Relaxed structures from a DFT study of a Si dangling bond (backed by three O) near the interface of SiO2 on Si(001) under 1.5% biaxial compression

They can include metastable forms and reference structures, such as a clean host or a free molecule. Learned potentials proposed many of the starting structures, and made any amorphous part.

A periodic cell (H5O69Si133, net moment 1 μB), relaxed in r2SCAN:
207
Lattice="10.7253 0 0 0 10.7253 0 0.5164 0.1638 30.357" pbc="T T T"
O 2.777 8.056 0.147
O 8.199 2.665 0.224
Si 4.357 4.031 0.609
Si 1.634 6.971 0.622
Si 3.895 9.173 0.613
Si 1.282 1.299 0.722
Si 7.149 1.52 0.77
Si 9.318 3.719 0.815
Si 7.342 7.251 0.764
Si 9.017 8.952 0.753
Si 2.784 5.297 1.855
Si 2.812 0.045 1.968
Si 8.222 5.434 1.977
Si 0.106 8.081 1.996
Si 5.5 8.078 1.96
Si 5.608 2.726 2.067
Si 8.189 10.671 2.118
Si 0.04 2.574 2.206
Si 4.162 6.643 3.282
Si 4.178 1.366 3.357
Si 1.476 4.017 3.358
Si 6.903 4.097 3.422
Si 9.58 6.688 3.413
Si 1.459 9.432 3.367
Si 6.745 9.411 3.442
Si 9.488 1.238 3.561
Si 2.825 2.692 4.741
Si 2.823 8.024 4.67
Si 8.164 8.04 4.739
Si 5.459 0.038 4.811
Si 8.175 2.693 4.811
Si 0.173 5.349 4.786
Si 5.489 5.381 4.759
Si 0.162 10.677 4.861
Si 4.161 4.029 6.135
Si 1.511 6.716 6.125
Si 6.835 6.715 6.144
Si 4.12 9.366 6.12
Si 1.494 1.352 6.156
Si 6.819 1.369 6.176
Si 9.547 4.011 6.163
Si 9.498 9.347 6.171
Si 0.148 2.671 7.543
Si 5.487 2.704 7.537
Si 2.833 5.375 7.518
Si 8.183 5.356 7.507
Si 0.14 8.019 7.515
Si 5.485 8.059 7.512
Si 2.807 10.713 7.518
Si 8.175 10.732 7.526
Si 4.143 1.347 8.879
Si 9.516 1.337 8.922
Si 1.496 4.02 8.894
Si 6.85 4.029 8.908
Si 4.166 6.714 8.915
Si 9.533 6.678 8.887
Si 1.458 9.378 8.897
Si 6.817 9.404 8.896
Si 8.17 8.028 10.222
Si 2.834 2.686 10.276
Si 8.174 2.686 10.303
Si 10.872 5.337 10.263
Si 5.519 5.37 10.284
Si 2.807 8.057 10.284
Si 10.857 10.712 10.288
Si 5.474 10.764 10.262
Si 1.497 1.337 11.641
Si 1.488 6.663 11.643
Si 4.138 9.44 11.644
Si 9.479 9.352 11.615
Si 6.779 1.375 11.674
Si 4.187 4.023 11.663
Si 9.544 4.022 11.67
Si 6.868 6.711 11.653
Si 10.9 2.668 13.014
Si 2.874 5.366 13.039
Si 10.793 7.96 12.959
Si 5.51 8.097 12.956
Si 8.091 10.674 12.956
Si 5.483 2.729 13.128
Si 8.207 5.368 13.051
Si 2.817 10.762 13.075
Si 9.45 1.291 14.235
Si 1.414 9.292 14.26
Si 1.553 3.991 14.397
Si 4.235 6.786 14.365
Si 6.789 9.377 14.426
Si 4.142 1.379 14.532
Si 6.871 4.101 14.491
Si 9.519 6.691 14.479
Si 10.736 10.585 15.552
Si 8.24 2.637 15.707
Si 2.781 8.065 15.67
Si 10.939 5.324 15.755
Si 5.711 5.682 15.826
Si 8.152 8.067 15.824
Si 3.019 2.914 15.934
Si 5.49 10.73 15.857
O 1.087 0.878 16.259
Si 9.952 3.608 16.956
Si 4.186 4.551 17.047
Si 7.141 1.134 17.121
Si 1.778 6.484 17.056
Si 3.915 9.496 17.093
Si 9.293 9.61 17.1
Si 0.815 1.98 17.418
O 2.333 2.571 17.449
Si 6.821 7.033 17.466
O 2.993 5.536 17.601
O 8.228 10.742 17.633
H 2.996 10.435 17.792
H 9.562 3.98 18.324
O 6.634 1.935 18.448
O 4.948 3.964 18.356
O 1.119 7.139 18.389
O 9.857 8.876 18.453
Si 5.273 8.412 18.61
O 10.988 1.183 18.715
Si 6.221 3.345 19.115
O 7.482 4.368 19.139
O 9.47 6.314 19.155
Si 10.505 7.566 19.163
Si 7.891 5.935 19.342
O 5.872 9.698 19.468
O 4.677 7.389 19.762
Si 10.718 1.239 20.305
O 5.76 3.095 20.626
O 9.142 1.19 20.716
O 10.928 7.984 20.665
O 0.621 2.619 20.82
O 7.62 6.263 20.925
Si 5.516 10.275 20.947
O 0.689 10.635 20.924
O 4.506 0.807 20.977
O 3.18 3.019 21.261
Si 4.471 7.543 21.37
Si 4.616 2.346 21.476
Si 10.772 9.303 21.585
O 6.876 10.789 21.624
O 1.444 4.935 21.7
O 2.948 7.164 21.739
Si 1.683 3.323 21.797
O 4.813 9.074 21.776
O 9.179 9.537 21.799
Si 8.443 0.253 21.851
O 5.432 6.566 22.221
Si 6.943 6.027 22.384
Si 2.232 6.01 22.609
O 6.938 4.471 22.849
O 5.114 2.497 23.014
O 0.769 9.097 23.001
O 8.648 0.896 23.313
O 1.4 2.72 23.267
O 3.365 5.165 23.397
O 7.673 6.873 23.56
O 1.273 6.647 23.734
Si 6.133 3.458 23.834
H 1.87 3.062 24.035
Si 0.66 8.059 24.221
O 9.864 7.794 24.633
O 7.126 2.523 24.691
Si 7.974 1.149 24.754
O 5.302 4.353 24.901
Si 3.845 5.037 24.925
Si 8.45 7.122 24.957
O 7.023 10.617 25.171
O 1.454 8.695 25.469
O 2.733 4.064 25.598
O 3.909 6.483 25.631
O 8.636 5.712 25.748
O 9.176 1.331 25.815
O 7.701 8.164 25.942
O 5.215 8.778 26.059
Si 6.707 9.409 26.208
O 0.719 2.624 26.45
Si 4.376 7.567 26.741
Si 9.96 2.172 26.938
Si 2.002 3.48 26.912
Si 1.525 8.525 27.092
Si 8.813 5.12 27.247
O 9.146 3.537 27.25
O 3.086 8.226 27.451
O 3.034 2.513 27.686
O 5.15 4.102 27.711
O 6.866 10.004 27.713
O 5.265 6.772 27.844
O 1.045 9.91 27.809
O 1.624 4.728 27.865
O 5.334 1.404 28.018
O 10.009 5.939 27.996
O 7.454 5.33 28.076
O 10.113 1.206 28.231
Si 4.495 2.744 28.326
Si 5.886 5.388 28.395
Si 6.087 0.193 28.795
Si 0.567 5.442 28.856
Si 10.826 10.639 28.904
O 9.763 9.58 29.529
O 1.34 6.632 29.631
O 5.028 9.999 29.605
H 7.577 7.173 29.689
O 7.124 0.873 29.82
O 4.399 3.008 29.923
O 10.762 4.351 29.915
O 5.663 5.286 30.008
H 2.304 2.461 30.136
O 0.959 0.37 30.189

A periodic cell (H5O69Si133, charge +1), relaxed in HSE06:
207
Lattice="10.7253 0 0 0 10.7253 0 0.5164 0.1638 30.357" pbc="T T T"
O 2.773 8.071 0.138
O 8.2 2.661 0.247
Si 4.371 4.032 0.626
Si 1.64 6.976 0.614
Si 3.895 9.175 0.639
Si 1.3 1.318 0.758
Si 7.151 1.52 0.806
Si 7.336 7.252 0.812
Si 9.01 8.947 0.818
Si 9.293 3.732 0.851
Si 2.789 5.304 1.855
Si 2.806 0.036 1.996
Si 8.204 5.433 2.023
Si 0.111 8.064 2.013
Si 5.492 8.082 1.99
Si 5.601 2.72 2.09
Si 10.757 2.583 2.22
Si 8.184 10.677 2.159
Si 4.154 6.644 3.299
Si 4.172 1.362 3.38
Si 1.479 4.023 3.364
Si 9.579 6.683 3.437
Si 1.453 9.422 3.387
Si 6.886 4.092 3.452
Si 6.737 9.413 3.469
Si 9.49 1.245 3.585
Si 2.818 8.021 4.688
Si 5.452 0.04 4.833
Si 2.82 2.694 4.751
Si 8.169 2.694 4.83
Si 0.175 5.346 4.8
Si 5.475 5.382 4.778
Si 8.161 8.039 4.754
Si 0.159 10.675 4.875
Si 4.151 4.029 6.149
Si 1.507 6.714 6.139
Si 4.114 9.364 6.133
Si 1.491 1.352 6.164
Si 6.814 1.369 6.191
Si 9.545 4.011 6.173
Si 6.829 6.714 6.153
Si 9.492 9.348 6.182
Si 0.142 2.669 7.549
Si 5.481 2.706 7.544
Si 2.826 5.375 7.529
Si 8.178 5.355 7.511
Si 0.134 8.019 7.52
Si 5.48 8.058 7.519
Si 2.801 10.713 7.525
Si 8.169 10.732 7.535
Si 4.138 1.347 8.881
Si 9.51 1.337 8.926
Si 1.488 4.018 8.897
Si 6.845 4.029 8.91
Si 4.161 6.714 8.919
Si 9.527 6.678 8.888
Si 1.451 9.377 8.898
Si 6.81 9.404 8.9
Si 8.164 8.027 10.219
Si 2.829 2.685 10.273
Si 8.167 2.685 10.301
Si 10.865 5.338 10.26
Si 5.514 5.37 10.281
Si 2.799 8.057 10.282
Si 10.851 10.711 10.285
Si 5.468 10.765 10.261
Si 1.492 1.335 11.633
Si 1.48 6.663 11.639
Si 6.862 6.711 11.646
Si 4.13 9.441 11.637
Si 9.473 9.351 11.607
Si 6.772 1.374 11.67
Si 4.181 4.022 11.653
Si 9.536 4.023 11.661
Si 5.501 8.097 12.942
Si 8.086 10.67 12.945
Si 10.893 2.667 12.996
Si 2.869 5.365 13.027
Si 8.198 5.369 13.038
Si 10.785 7.961 12.95
Si 5.474 2.729 13.117
Si 2.81 10.761 13.065
Si 9.448 1.291 14.216
Si 1.407 9.295 14.249
Si 4.228 6.786 14.348
Si 1.544 3.988 14.375
Si 6.779 9.374 14.41
Si 4.133 1.378 14.518
Si 6.861 4.102 14.472
Si 9.507 6.691 14.463
Si 10.724 10.585 15.537
Si 8.232 2.636 15.677
Si 10.933 5.324 15.725
Si 2.776 8.064 15.653
Si 5.698 5.678 15.805
Si 8.134 8.06 15.808
Si 5.485 10.73 15.835
Si 3.001 2.911 15.914
O 1.066 0.861 16.273
Si 9.94 3.612 16.921
Si 4.17 4.549 17.021
Si 1.769 6.478 17.03
Si 7.137 1.137 17.093
Si 3.913 9.497 17.069
Si 9.273 9.605 17.073
Si 0.801 1.988 17.402
O 2.317 2.573 17.425
Si 6.804 7.025 17.45
O 2.981 5.533 17.576
O 8.217 10.742 17.606
H 3 10.432 17.775
O 4.941 3.967 18.328
H 9.537 4 18.281
O 6.629 1.942 18.418
O 1.101 7.128 18.362
O 9.847 8.872 18.425
Si 5.258 8.407 18.59
O 10.983 1.224 18.724
Si 6.207 3.345 19.087
O 7.466 4.367 19.141
Si 10.494 7.566 19.131
O 9.456 6.32 19.156
Si 7.879 5.932 19.321
O 5.856 9.681 19.465
O 4.65 7.393 19.748
Si 10.7 1.25 20.302
O 5.729 3.087 20.596
O 10.931 7.996 20.634
O 9.126 1.176 20.714
O 0.582 2.617 20.866
O 7.609 6.263 20.91
Si 5.504 10.26 20.936
O 0.682 10.648 20.923
O 4.5 0.794 20.98
O 3.156 2.993 21.278
Si 4.46 7.543 21.348
Si 4.603 2.334 21.456
Si 10.765 9.309 21.546
O 6.866 10.755 21.623
O 1.437 4.916 21.731
O 2.942 7.154 21.742
Si 8.43 0.234 21.836
Si 1.668 3.302 21.818
O 4.791 9.068 21.773
O 9.18 9.526 21.794
O 5.421 6.571 22.205
Si 6.929 6.027 22.355
Si 2.242 5.995 22.602
O 6.92 4.479 22.84
O 5.111 2.494 22.993
O 0.756 9.09 22.984
O 8.636 0.863 23.307
O 1.401 2.711 23.298
O 3.369 5.171 23.411
O 7.655 6.867 23.548
O 1.29 6.64 23.746
Si 6.127 3.452 23.809
H 1.866 3.081 24.051
Si 0.609 8.023 24.152
O 9.846 7.781 24.629
Si 7.979 1.161 24.737
O 7.129 2.525 24.663
O 5.295 4.324 24.9
Si 3.854 5.021 24.925
Si 8.42 7.113 24.938
O 7.036 10.641 25.211
O 1.378 8.655 25.477
O 2.722 4.098 25.624
O 3.941 6.476 25.635
O 8.629 5.72 25.744
O 9.197 1.366 25.779
O 7.696 8.169 25.926
O 5.23 8.787 26.092
Si 6.734 9.428 26.231
O 0.763 2.586 26.48
Si 4.47 7.518 26.731
Si 9.977 2.183 26.915
Si 2.033 3.467 26.937
Si 1.804 8.895 26.946
O 9.198 3.559 27.24
Si 8.859 5.14 27.237
O 3.119 8.212 27.421
O 3.102 2.505 27.658
O 5.242 4.08 27.721
O 6.881 9.986 27.744
O 1.646 4.675 27.927
O 10.097 5.964 27.919
O 5.295 6.74 27.862
O 0.993 9.843 27.852
O 5.364 1.386 28.041
O 7.521 5.359 28.098
O 10.097 1.172 28.184
Si 4.549 2.741 28.335
Si 5.954 5.362 28.427
Si 6.108 0.181 28.834
Si 0.583 5.438 28.875
Si 10.776 10.672 28.968
O 1.368 6.662 29.58
O 9.765 9.591 29.579
O 5.032 9.994 29.621
H 7.593 7.186 29.731
O 7.142 0.859 29.853
O 4.412 3.029 29.915
O 10.704 4.414 29.94
O 5.71 5.271 30.024
O 1.005 0.422 30.141
H 2.355 2.482 30.192

A periodic cell (H5O69Si133, net moment 1 μB), relaxed in HSE06:
207
Lattice="10.7253 0 0 0 10.7253 0 0.5164 0.1638 30.357" pbc="T T T"
O 2.785 8.051 0.175
O 8.199 2.667 0.256
Si 4.363 4.04 0.619
Si 1.642 6.967 0.642
Si 3.9 9.168 0.64
Si 1.284 1.29 0.739
Si 7.151 1.519 0.789
Si 9.317 3.719 0.842
Si 7.351 7.252 0.799
Si 9.026 8.955 0.775
Si 2.796 5.302 1.876
Si 2.805 0.033 1.989
Si 8.223 5.432 2.007
Si 0.109 8.076 2.013
Si 5.505 8.077 1.985
Si 5.604 2.724 2.077
Si 8.192 10.672 2.136
Si 0.046 2.571 2.22
Si 4.167 6.644 3.303
Si 4.175 1.364 3.368
Si 1.482 4.017 3.37
Si 6.898 4.093 3.437
Si 9.584 6.686 3.431
Si 1.458 9.424 3.386
Si 6.748 9.413 3.458
Si 9.492 1.238 3.575
Si 2.825 8.022 4.685
Si 8.166 8.039 4.75
Si 5.458 0.04 4.819
Si 2.826 2.69 4.751
Si 8.175 2.692 4.819
Si 0.178 5.347 4.796
Si 5.49 5.379 4.774
Si 0.162 10.675 4.873
Si 4.16 4.028 6.143
Si 1.513 6.713 6.134
Si 4.121 9.367 6.126
Si 1.495 1.351 6.163
Si 6.819 1.369 6.182
Si 9.548 4.01 6.167
Si 6.837 6.715 6.152
Si 9.498 9.346 6.179
Si 0.147 2.671 7.546
Si 5.488 2.704 7.539
Si 2.834 5.374 7.524
Si 8.185 5.354 7.508
Si 0.141 8.018 7.517
Si 5.485 8.059 7.514
Si 2.807 10.712 7.521
Si 8.173 10.732 7.529
Si 4.144 1.347 8.877
Si 9.514 1.337 8.921
Si 1.494 4.02 8.893
Si 6.85 4.029 8.906
Si 4.166 6.715 8.915
Si 9.533 6.678 8.885
Si 1.457 9.377 8.895
Si 6.815 9.405 8.896
Si 8.17 8.027 10.215
Si 2.834 2.685 10.269
Si 8.172 2.685 10.299
Si 10.872 5.339 10.259
Si 5.519 5.37 10.277
Si 2.804 8.056 10.28
Si 10.856 10.711 10.28
Si 5.474 10.765 10.258
Si 1.497 1.336 11.629
Si 1.486 6.664 11.638
Si 6.866 6.712 11.642
Si 4.134 9.441 11.634
Si 9.479 9.352 11.604
Si 6.777 1.375 11.669
Si 4.186 4.023 11.651
Si 9.54 4.024 11.658
Si 10.79 7.964 12.95
Si 5.506 8.098 12.94
Si 8.09 10.67 12.943
Si 10.898 2.668 12.992
Si 2.875 5.365 13.026
Si 8.202 5.37 13.035
Si 5.478 2.73 13.116
Si 2.814 10.763 13.062
Si 9.453 1.293 14.212
Si 1.413 9.297 14.249
Si 4.234 6.787 14.348
Si 1.548 3.988 14.373
Si 6.783 9.374 14.409
Si 4.136 1.379 14.517
Si 6.865 4.106 14.472
Si 9.51 6.694 14.461
Si 10.728 10.588 15.536
Si 8.237 2.638 15.673
Si 10.937 5.325 15.721
Si 2.782 8.065 15.652
Si 5.705 5.683 15.809
Si 8.133 8.058 15.808
Si 5.488 10.73 15.834
Si 3.003 2.912 15.914
O 1.065 0.866 16.274
Si 9.944 3.614 16.918
Si 4.175 4.549 17.02
Si 1.771 6.48 17.028
Si 7.14 1.14 17.09
Si 3.92 9.495 17.072
Si 9.275 9.605 17.067
Si 0.801 1.989 17.409
O 2.317 2.575 17.423
Si 6.811 7.027 17.46
O 2.983 5.533 17.569
O 8.221 10.744 17.596
H 3.001 10.434 17.764
O 4.947 3.967 18.323
H 9.534 4.009 18.273
O 6.635 1.949 18.409
O 1.101 7.131 18.354
O 9.849 8.869 18.411
Si 5.265 8.412 18.6
O 10.975 1.231 18.725
Si 6.212 3.348 19.09
O 7.471 4.371 19.133
O 9.459 6.323 19.149
Si 10.497 7.57 19.134
Si 7.886 5.933 19.341
O 5.861 9.694 19.457
O 4.669 7.393 19.752
Si 10.711 1.256 20.314
O 5.736 3.089 20.593
O 10.933 8.006 20.626
O 9.138 1.195 20.729
O 0.606 2.626 20.852
O 7.626 6.253 20.925
Si 5.513 10.268 20.936
O 0.686 10.647 20.912
O 4.507 0.801 20.968
O 3.168 3.003 21.269
Si 4.471 7.543 21.358
Si 4.609 2.339 21.461
Si 10.775 9.309 21.562
O 6.878 10.768 21.609
O 1.447 4.928 21.732
O 2.956 7.148 21.73
Si 8.441 0.242 21.848
Si 1.681 3.317 21.82
O 4.802 9.074 21.763
O 9.185 9.535 21.781
O 5.444 6.581 22.207
Si 6.946 6.029 22.383
Si 2.243 6.01 22.62
O 6.92 4.475 22.846
O 5.122 2.489 22.99
O 0.77 9.094 22.977
O 8.636 0.863 23.318
O 1.41 2.71 23.288
O 3.375 5.17 23.409
O 7.673 6.861 23.569
O 1.298 6.666 23.743
Si 6.127 3.45 23.823
H 1.863 3.063 24.056
Si 0.664 8.072 24.209
O 9.869 7.788 24.607
O 7.13 2.519 24.667
Si 7.974 1.149 24.754
O 5.288 4.317 24.902
Si 3.848 5.029 24.935
Si 8.459 7.128 24.956
O 7.021 10.633 25.201
O 1.435 8.725 25.461
O 2.721 4.079 25.612
O 3.938 6.471 25.637
O 9.181 1.352 25.803
O 8.652 5.731 25.766
O 7.725 8.186 25.933
O 5.236 8.764 26.07
Si 6.716 9.413 26.223
O 0.727 2.621 26.468
Si 4.387 7.559 26.746
Si 9.963 2.174 26.939
Si 2.005 3.482 26.927
Si 1.527 8.536 27.079
O 9.155 3.543 27.252
Si 8.825 5.126 27.258
O 3.088 8.228 27.425
O 3.05 2.523 27.688
O 5.179 4.092 27.728
O 6.858 10 27.733
O 1.045 9.902 27.821
O 1.621 4.713 27.893
O 5.258 6.761 27.86
O 10.021 5.933 28.015
O 5.331 1.401 28.054
O 7.464 5.343 28.082
O 10.104 1.19 28.218
Si 4.504 2.749 28.342
Si 5.898 5.386 28.408
Si 6.089 0.19 28.821
Si 0.572 5.436 28.88
Si 10.825 10.637 28.909
O 9.773 9.58 29.553
O 5.04 9.999 29.642
O 1.355 6.619 29.653
H 7.588 7.166 29.727
O 7.129 0.872 29.841
O 4.388 3.031 29.932
O 10.757 4.361 29.947
O 5.678 5.285 30.019
O 0.956 0.388 30.185
H 2.338 2.449 30.17

A periodic cell (H5O69Si133, charge -1), relaxed in HSE06:
207
Lattice="10.7253 0 0 0 10.7253 0 0.5164 0.1638 30.357" pbc="T T T"
O 8.262 2.792 0.167
O 2.856 8.12 0.244
Si 1.28 1.255 0.642
Si 9.363 3.967 0.58
Si 4.349 4.115 0.643
Si 7.226 1.643 0.708
Si 1.714 7.033 0.716
Si 3.955 9.242 0.693
Si 9.01 9.006 0.831
Si 7.35 7.305 0.851
Si 2.82 0.106 1.988
Si 0.084 2.734 1.997
Si 5.655 2.796 2.041
Si 2.857 5.394 1.957
Si 8.258 5.485 2.002
Si 0.139 8.148 2.031
Si 5.54 8.159 2.041
Si 8.214 0.062 2.117
Si 4.213 1.439 3.343
Si 1.495 4.064 3.337
Si 6.928 4.162 3.427
Si 4.22 6.725 3.361
Si 9.61 6.748 3.43
Si 1.482 9.501 3.397
Si 9.568 1.402 3.457
Si 6.795 9.516 3.469
Si 2.852 2.754 4.73
Si 2.845 8.096 4.705
Si 8.204 8.115 4.747
Si 0.18 0.076 4.822
Si 5.476 0.113 4.821
Si 8.22 2.76 4.786
Si 0.202 5.394 4.783
Si 5.541 5.442 4.795
Si 4.186 4.088 6.136
Si 1.536 6.762 6.13
Si 4.15 9.433 6.137
Si 9.538 9.441 6.149
Si 1.53 1.416 6.155
Si 6.863 1.433 6.162
Si 9.574 4.067 6.165
Si 6.882 6.784 6.161
Si 2.829 0.044 7.526
Si 8.198 0.062 7.521
Si 0.175 2.724 7.543
Si 5.521 2.758 7.526
Si 2.858 5.425 7.524
Si 8.218 5.411 7.515
Si 0.165 8.086 7.497
Si 5.511 8.113 7.519
Si 4.179 1.398 8.874
Si 9.543 1.382 8.92
Si 1.522 4.066 8.896
Si 6.877 4.077 8.906
Si 9.567 6.737 8.881
Si 4.192 6.761 8.918
Si 1.486 9.42 8.896
Si 6.847 9.453 8.897
Si 8.192 8.067 10.219
Si 5.498 0.079 10.26
Si 2.862 2.725 10.27
Si 8.195 2.723 10.299
Si 5.54 5.408 10.281
Si 10.897 5.384 10.259
Si 2.824 8.092 10.287
Si 10.878 10.745 10.284
Si 1.524 1.367 11.628
Si 6.891 6.742 11.647
Si 9.505 9.378 11.614
Si 4.161 9.473 11.639
Si 6.805 1.404 11.675
Si 4.21 4.057 11.66
Si 9.567 4.059 11.66
Si 1.508 6.694 11.652
Si 5.524 8.118 12.947
Si 10.921 2.691 12.996
Si 2.89 5.384 13.042
Si 8.223 5.392 13.044
Si 10.802 7.977 12.969
Si 8.117 10.693 12.953
Si 5.501 2.754 13.121
Si 2.832 10.785 13.066
Si 9.487 1.307 14.226
Si 1.429 9.315 14.256
Si 1.565 3.999 14.395
Si 4.25 6.804 14.359
Si 6.816 9.382 14.413
Si 4.156 1.4 14.518
Si 6.894 4.115 14.482
Si 9.527 6.695 14.492
Si 10.741 10.585 15.559
Si 8.272 2.646 15.689
Si 2.787 8.075 15.663
Si 10.945 5.309 15.761
Si 5.713 5.678 15.812
Si 8.138 8.052 15.839
Si 5.515 10.744 15.816
Si 3.009 2.906 15.938
O 1.076 0.848 16.319
Si 9.974 3.582 16.98
Si 4.18 4.55 17.03
Si 3.941 9.523 17.045
Si 7.163 1.139 17.083
Si 1.774 6.49 17.053
Si 9.29 9.592 17.099
Si 0.833 1.941 17.489
O 2.339 2.556 17.452
Si 6.802 7.004 17.477
O 2.991 5.539 17.575
O 8.241 10.748 17.606
H 3.036 10.465 17.753
O 4.954 3.978 18.336
H 9.533 3.991 18.319
O 6.633 1.947 18.39
O 1.101 7.13 18.383
O 9.861 8.867 18.453
Si 5.23 8.391 18.573
O 0.354 1.135 18.809
Si 6.204 3.327 19.102
O 9.451 6.314 19.149
O 7.462 4.351 19.168
Si 10.498 7.557 19.178
Si 7.883 5.915 19.367
O 5.873 9.616 19.471
O 4.493 7.405 19.661
Si 10.733 1.124 20.391
O 5.711 3.008 20.583
O 9.138 1.041 20.706
O 10.921 7.94 20.684
O 7.636 6.241 20.947
O 4.512 0.702 20.978
O 0.576 2.503 20.958
Si 5.51 10.165 20.957
O 0.686 10.534 21.062
O 3.154 2.874 21.274
Si 4.362 7.464 21.282
Si 4.608 2.242 21.47
O 6.869 10.659 21.638
O 1.464 4.82 21.705
O 2.858 7.103 21.722
Si 10.756 9.188 21.703
O 4.788 8.955 21.752
O 9.158 9.422 21.849
Si 8.433 0.138 21.866
Si 1.689 3.217 21.869
O 5.324 6.39 21.979
Si 6.83 5.963 22.34
Si 2.214 5.919 22.617
O 6.886 4.411 22.802
O 5.139 2.396 22.987
O 0.669 8.915 23.15
O 8.644 0.82 23.3
O 1.463 2.658 23.358
O 3.396 5.127 23.379
O 7.332 6.863 23.581
O 1.234 6.478 23.748
Si 6.129 3.385 23.815
H 1.896 3.052 24.121
Si 0.491 7.792 24.317
O 9.669 7.42 24.449
O 7.16 2.478 24.646
Si 7.993 1.101 24.748
O 5.273 4.233 24.886
Si 3.855 4.992 24.917
Si 8.216 6.989 24.94
O 7.016 10.598 25.175
O 2.708 4.064 25.58
O 4.007 6.441 25.584
O 8.226 5.554 25.699
O 1.085 8.25 25.716
O 9.217 1.28 25.774
O 7.668 8.157 25.928
O 5.178 8.786 26.093
Si 6.673 9.403 26.223
O 0.685 2.702 26.479
Si 4.358 7.531 26.738
Si 9.96 2.131 26.929
Si 1.96 3.578 26.937
O 9.031 3.429 27.218
Si 8.701 5.021 27.176
Si 1.366 8.046 27.346
O 3.024 8.069 27.419
O 9.944 5.949 27.569
O 2.992 2.603 27.714
O 6.828 10.06 27.706
O 5.144 4.124 27.753
O 1.633 4.852 27.83
O 5.317 6.777 27.816
O 0.939 9.546 27.944
O 5.257 1.444 28.104
O 10.197 1.09 28.154
O 7.467 5.266 28.189
Si 4.439 2.805 28.38
Si 5.893 5.404 28.426
Si 0.603 5.951 28.52
Si 6.103 0.261 28.818
Si 10.812 10.504 28.902
O 9.649 9.604 29.601
O 10.523 4.837 29.661
O 5.126 10.057 29.706
O 7.18 0.992 29.769
O 1.477 6.591 29.808
H 7.584 7.236 29.775
H 2.341 2.284 29.963
O 4.326 3.112 29.973
O 5.63 5.364 30.034
O 0.936 0.28 30.194
